Relaxed structures: In0.3125Al0.3125Ga0.375N/GaN on ZnO(0001)

Each layer is strained to the substrate's lattice, and an alloy is one quasirandom cell.

Bulk In0.3125Al0.3125Ga0.375N, strained in its (0001) plane (5 Al, 6 Ga, 5 In and 16 N atoms), relaxed in r2SCAN+rVV10:
32
Lattice="6.456 0 0 -3.228 5.5911 0 0 0 10.6546" pbc="T T T"
N 3.275 3.717 0.636
N -0.056 3.84 0.597
N 1.719 0.845 0.746
N 4.731 0.894 0.777
Ga 1.616 4.642 1.288
Al -1.622 4.66 1.307
In 0.012 1.869 1.399
Ga 3.213 1.865 1.415
N -1.709 4.759 3.212
N 1.713 4.703 3.26
N 3.179 1.836 3.385
N 0.042 1.731 3.506
Ga 3.251 3.736 3.941
Al 1.616 0.895 4.028
Ga 4.834 0.919 4.009
In -0.021 3.763 4.002
N 3.337 3.646 5.888
N 1.661 0.919 5.977
N 4.806 1.026 5.975
N -0.084 3.693 6.089
Ga 0 1.862 6.619
Al 3.238 1.889 6.568
Ga -1.63 4.628 6.682
In 1.664 4.635 6.719
N 3.219 2.059 8.447
N -0.003 2.024 8.573
N -1.635 4.517 8.657
N 1.62 4.516 8.845
In 1.641 0.947 9.284
In 4.803 0.979 9.325
Al -0.023 3.734 9.322
Al 3.239 3.709 9.339

A superlattice of the two layers (7 Al, 34 Ga, 7 In and 48 N atoms), relaxed in r2SCAN:
96
Lattice="6.456 0 0 -3.228 5.5911 0 0 0 31.4187" pbc="T T T"
N 1.721 0.851 0.647
N 4.743 0.895 0.647
N 3.273 3.75 0.725
N -0.031 3.865 0.709
In 0.014 1.852 1.348
Ga 3.224 1.858 1.349
Al -1.614 4.697 1.317
Ga 1.631 4.686 1.323
N -1.702 4.798 3.213
N 3.19 1.852 3.342
N 1.722 4.746 3.278
N 0.049 1.751 3.468
Ga 3.26 3.756 3.918
Al 1.623 0.928 4.012
Ga 4.842 0.957 4.007
In -0.015 3.781 3.971
N 3.339 3.661 5.87
N 1.664 0.945 5.962
N 4.81 1.053 5.971
N -0.082 3.712 6.066
Ga 0.004 1.885 6.609
Al 3.239 1.909 6.558
Ga -1.628 4.648 6.658
In 1.666 4.654 6.692
N 3.213 2.069 8.439
N -0.002 2.035 8.565
N -1.638 4.529 8.638
N 1.618 4.528 8.825
In 1.639 0.954 9.279
In 4.801 0.989 9.306
Al -0.026 3.747 9.303
Al 3.236 3.72 9.321
N -0.065 3.848 11.233
N 3.27 3.721 11.274
N 1.711 0.847 11.403
N 4.723 0.896 11.416
Ga 1.609 4.642 11.922
In 0 1.88 12.034
Al -1.63 4.657 11.955
Ga 3.21 1.871 12.056
N -1.717 4.735 13.87
N 1.7 4.686 13.889
N 3.177 1.835 14.035
N 0.026 1.73 14.142
Al 1.604 0.889 14.64
Ga 4.827 0.894 14.641
Ga 3.225 3.731 14.607
In -0.019 3.754 14.673
N 1.621 0.886 16.557
N 4.829 0.893 16.612
N 3.227 3.711 16.589
N -0.004 3.708 16.786
Ga 0.004 1.811 17.246
Ga 3.218 1.837 17.223
Ga -1.635 4.646 17.284
Ga 1.629 4.64 17.286
N 0 1.828 19.208
N 3.222 1.845 19.192
N -1.629 4.645 19.232
N 1.623 4.642 19.233
Ga 1.613 0.915 19.844
Ga 4.837 0.916 19.836
Ga -0.003 3.702 19.817
Ga 3.225 3.702 19.85
N 1.615 0.918 21.797
N 4.839 0.919 21.792
N -0.001 3.71 21.781
N 3.228 3.707 21.802
Ga 3.228 1.846 22.424
Ga -0.001 1.85 22.412
Ga -1.611 4.643 22.412
Ga 1.61 4.644 22.409
N 0 1.856 24.369
N 3.23 1.854 24.378
N -1.611 4.652 24.369
N 1.613 4.653 24.367
Ga 1.612 0.925 24.994
Ga 4.846 0.924 24.996
Ga 0.002 3.719 24.993
Ga 3.228 3.722 24.985
N 0.003 3.724 26.95
N 3.229 3.728 26.938
N 1.613 0.931 26.952
N 4.848 0.93 26.955
Ga 0.003 1.866 27.587
Ga 3.23 1.869 27.559
Ga -1.614 4.655 27.564
Ga 1.619 4.654 27.571
N 3.231 1.881 29.508
N -1.615 4.658 29.514
N 1.623 4.656 29.528
N 0.005 1.874 29.558
Ga 1.639 0.928 30.132
Ga 4.825 0.932 30.132
Ga 3.237 3.73 30.168
Ga 0 3.756 30.164

A superlattice of the two layers (7 Al, 34 Ga, 7 In and 48 N atoms), relaxed in r2SCAN:
96
Lattice="6.456 0 0 -3.228 5.5911 0 0 0 31.4187" pbc="T T T"
N -1.704 4.786 0.649
N 0.049 1.739 0.669
N 3.191 1.848 0.714
N 1.723 4.737 0.658
Al 1.61 0.937 1.347
Ga 4.856 0.959 1.331
In -0.008 3.74 1.303
Ga 3.254 3.746 1.299
N 3.332 3.661 3.239
N 1.651 0.957 3.301
N 4.819 1.063 3.301
N -0.082 3.705 3.402
Al 3.24 1.907 3.901
Ga 0.002 1.889 3.972
Ga -1.627 4.649 3.991
In 1.657 4.663 4.031
N 3.222 2.06 5.784
N -0.001 2.032 5.922
N -1.631 4.525 5.977
N 1.621 4.523 6.165
In 1.643 0.948 6.617
In 4.804 0.98 6.66
Al -0.021 3.746 6.652
Al 3.241 3.716 6.66
N 3.275 3.721 8.619
N -0.056 3.847 8.585
N 1.719 0.843 8.737
N 4.732 0.891 8.769
Ga 1.617 4.64 9.282
Al -1.624 4.659 9.298
In 0.013 1.875 9.376
Ga 3.212 1.868 9.393
N -1.711 4.745 11.212
N 1.71 4.689 11.264
N 3.176 1.832 11.364
N 0.041 1.723 11.482
Ga 3.249 3.718 11.946
Al 1.615 0.892 12.003
Ga 4.829 0.918 11.982
In -0.025 3.745 12.005
N 1.662 0.915 13.945
N 4.8 1.03 13.941
N 3.334 3.616 13.913
N -0.092 3.661 14.105
Ga -0.003 1.821 14.617
Al 3.234 1.847 14.583
Ga -1.631 4.642 14.653
In 1.655 4.649 14.669
N 3.222 1.85 16.518
N -0.006 1.831 16.595
N -1.635 4.646 16.615
N 1.613 4.643 16.783
Ga 1.616 0.922 17.223
Ga 4.827 0.938 17.259
Ga -0.024 3.697 17.25
Ga 3.235 3.689 17.272
N 1.616 0.922 19.189
N 4.833 0.934 19.213
N -0.015 3.706 19.208
N 3.234 3.702 19.221
Ga -0.001 1.849 19.829
Ga 3.223 1.848 19.846
Ga -1.616 4.649 19.829
Ga 1.608 4.646 19.805
N 0.001 1.855 21.785
N 3.225 1.855 21.796
N -1.615 4.655 21.784
N 1.612 4.653 21.77
Ga 1.611 0.924 22.413
Ga 4.843 0.922 22.404
Ga 0.001 3.722 22.4
Ga 3.225 3.725 22.402
N 1.614 0.93 24.367
N 4.845 0.929 24.361
N 0.002 3.727 24.358
N 3.228 3.729 24.36
Ga 0 1.866 24.984
Ga 3.231 1.864 24.976
Ga -1.611 4.656 24.985
Ga 1.614 4.658 24.987
N 0.001 1.872 26.941
N 3.233 1.869 26.928
N -1.608 4.66 26.943
N 1.615 4.662 26.947
Ga 1.621 0.94 27.547
Ga 4.842 0.941 27.558
Ga 0.003 3.731 27.582
Ga 3.232 3.727 27.559
N 1.626 0.947 29.492
N 4.84 0.948 29.512
N 3.234 3.726 29.514
N 0.004 3.734 29.554
Ga 0.011 1.845 30.14
Ga -1.628 4.69 30.128
Ga 1.639 4.682 30.134
Ga 3.226 1.866 30.159
